Relaxed crystal structures

Li2TiWO6 (R3), relaxed in r2SCAN:
{"group": "R3", "cell": {"a": 5.052, "c": 13.566}, "sites": [["Li", "3a", 0, 0, 0.283], ["Li", "3a", 0, 0, 0.7893], ["Ti", "3a", 0, 0, 0.507], ["W", "3a", 0, 0, 0.0021], ["O", "9b", 0.0463, 0.3354, 0.0674], ["O", "9b", 0.6547, 0.9477, 0.5695]]}

Li2TiWO6 (R3), relaxed in PBEsol:
{"group": "R3", "cell": {"a": 5.053, "c": 13.514}, "sites": [["Li", "3a", 0, 0, 0.283], ["Li", "3a", 0, 0, 0.7883], ["Ti", "3a", 0, 0, 0.5062], ["W", "3a", 0, 0, 0.0016], ["O", "9b", 0.0485, 0.3364, 0.0683], ["O", "9b", 0.6551, 0.9464, 0.5701]]}

Li2TiWO6 (Pc), relaxed in r2SCAN:
{"group": "Pc", "cell": {"a": 5.352, "b": 5.032, "c": 7.485, "beta": 95.02}, "sites": [["Li", "2a", 0.437, 0.0104, 0.282], ["Li", "2a", 0.9749, 0.4941, 0.7801], ["Ti", "2a", 0.018, -0.0069, -0.0006], ["W", "2a", 0.5341, 0.4946, 0.5071], ["O", "2a", 0.7363, 0.7959, 0.9132], ["O", "2a", 0.857, 0.3234, 0.0334], ["O", "2a", 0.0613, 0.8842, 0.2264], ["O", "2a", 0.253, 0.3109, 0.4147], ["O", "2a", 0.3693, 0.8073, 0.5367], ["O", "2a", 0.5521, 0.3682, 0.7322]]}

Li2GeWO6 (R3), relaxed in PBEsol:
{"group": "R3", "cell": {"a": 4.999, "c": 13.142}, "sites": [["Li", "3a", 0, 0, 0.285], ["Li", "3a", 0, 0, 0.7898], ["Ge", "3a", 0, 0, 0.5059], ["W", "3a", 0, 0, 0.0043], ["O", "9b", 0.0563, 0.3421, 0.0808], ["O", "9b", 0.6615, 0.9485, 0.5797]]}

Li3AlW2O9 (P3c1), relaxed in r2SCAN:
{"group": "P3c1", "cell": {"a": 5.021, "c": 13.243}, "sites": [["Li", "2a", 0, 0, 0.286], ["Li", "2b", "1/3", "2/3", 0.9483], ["Li", "2c", "2/3", "1/3", 0.6226], ["Al", "2a", 0, 0, 0.0045], ["W", "2b", "1/3", "2/3", 0.6592], ["W", "2c", "2/3", "1/3", 0.3446], ["O", "6d", 0.0525, 0.3374, 0.0798], ["O", "6d", 0.7237, 0.6747, 0.414], ["O", "6d", 0.3901, 0.0055, 0.7469]]}

Li2TiWO6 (Pnn2), relaxed in r2SCAN:
{"group": "Pnn2", "cell": {"a": 5.048, "b": 4.908, "c": 8.371}, "sites": [["Li", "2a", 0, 0, 0.36], ["Li", "2b", 0, 0.5, 0.2355], ["Ti", "2b", 0, 0.5, 0.6446], ["W", "2a", 0, 0, 0.9555], ["O", "4c", 0.3207, 0.2035, -0.0292], ["O", "4c", 0.3587, 0.2539, 0.3043], ["O", "4c", 0.3275, 0.3004, 0.6293]]}

Li2TiWO6 (Pc), relaxed in r2SCAN:
{"group": "Pn", "cell": {"a": 8.37, "b": 5.05, "c": 4.908, "beta": 89.61}, "sites": [["Li", "2a", 0.36, 0.7437, 0], ["Li", "2a", 0.2362, 0.7438, 0.5019], ["Ti", "2a", 0.6446, 0.7412, 0.4997], ["W", "2a", 0.9555, 0.7577, -0.0026], ["O", "2a", 0.9705, 0.0704, 0.207], ["O", "2a", 0.9706, 0.4291, 0.8003], ["O", "2a", 0.3035, 0.1084, 0.2575], ["O", "2a", 0.3051, 0.3916, 0.7498], ["O", "2a", 0.6295, 0.0791, 0.3017], ["O", "2a", 0.6294, 0.4235, 0.7014]]}
